Relaxed surfaces of Ta3Mg3N7 (R3)

Miller indices refer to the conventional cell with roughly a = 8.1 Å, c = 7.5 Å. A slab's termination, or an adsorbate's site, needn't be the most stable one. Unless it was free, the lattice is the bulk crystal's, which may come from another functional.

A (3-2-12) slab (15 Mg, 35 N and 15 Ta atoms), relaxed in r2SCAN with the first 13 atoms held:
65
Lattice="6.9001 0 0 -1.3396 9.6297 0 0 0 23.9143" pbc="T T F"
N 2.195 6.102 11.807
N 4.704 0.86 11.933
Ta 2.715 1.39 11.899
Ta 5.502 2.671 11.932
N 6.125 4.762 11.902
Mg 1.404 4.172 12.032
Ta 4.065 5.48 11.982
Mg 0.072 6.855 12.029
Mg 2.852 8.285 11.976
N 0.857 8.981 11.991
N 0.741 2.166 12.062
N 3.541 3.422 12.094
N 4.756 7.415 12.107
N 3.554 3.361 7.317
N 4.607 7.847 7.298
N 0.498 1.952 7.463
Mg 1.436 4.072 7.524
Mg 4.216 5.52 7.464
N 4.821 0.691 7.689
Mg 2.702 1.461 7.653
N 6.116 4.619 7.749
N 2.249 6.267 7.719
Ta 2.703 8.212 7.734
N 0.718 9.03 7.727
Ta -1.312 9.57 7.66
Ta 5.33 2.717 7.761
N -1.287 9.507 9.592
N 1.258 4.252 9.721
Ta 6.154 4.892 9.668
Ta 2.08 5.984 9.708
N 2.709 8.242 9.693
Mg 4.814 0.698 9.834
Mg 0.745 2.14 9.782
N 5.58 2.783 9.773
N 2.62 1.202 9.929
N 4.203 5.608 9.883
N 0.092 6.837 9.911
Mg 4.858 7.596 9.919
Ta 0.618 8.907 9.895
N 5.636 2.657 13.962
N 2.679 1.306 14.072
Mg -0.608 4.824 14.122
N -0.084 7.074 14.094
Ta 4.926 7.646 14.089
Mg 4.851 0.746 14.235
Mg 3.51 3.381 14.206
N 4.283 5.511 14.174
N 2.825 8.365 14.243
Ta 0.738 8.915 14.243
Ta 0.621 2.033 14.258
N 1.318 4.023 14.269
N -1.261 9.613 14.297
Ta 4.21 5.356 16.145
N 0.899 2.174 16.245
Ta 1.307 4.198 16.18
N 4.781 7.486 16.197
Ta 2.855 8.235 16.233
N 0.832 8.835 16.223
N 3.379 3.614 16.307
Mg 0.079 6.893 16.327
Mg 2.991 1.507 16.439
N -0.592 4.959 16.35
Mg 6.837 0.194 16.482
N 4.768 0.391 16.577
N 2.28 6.12 16.601
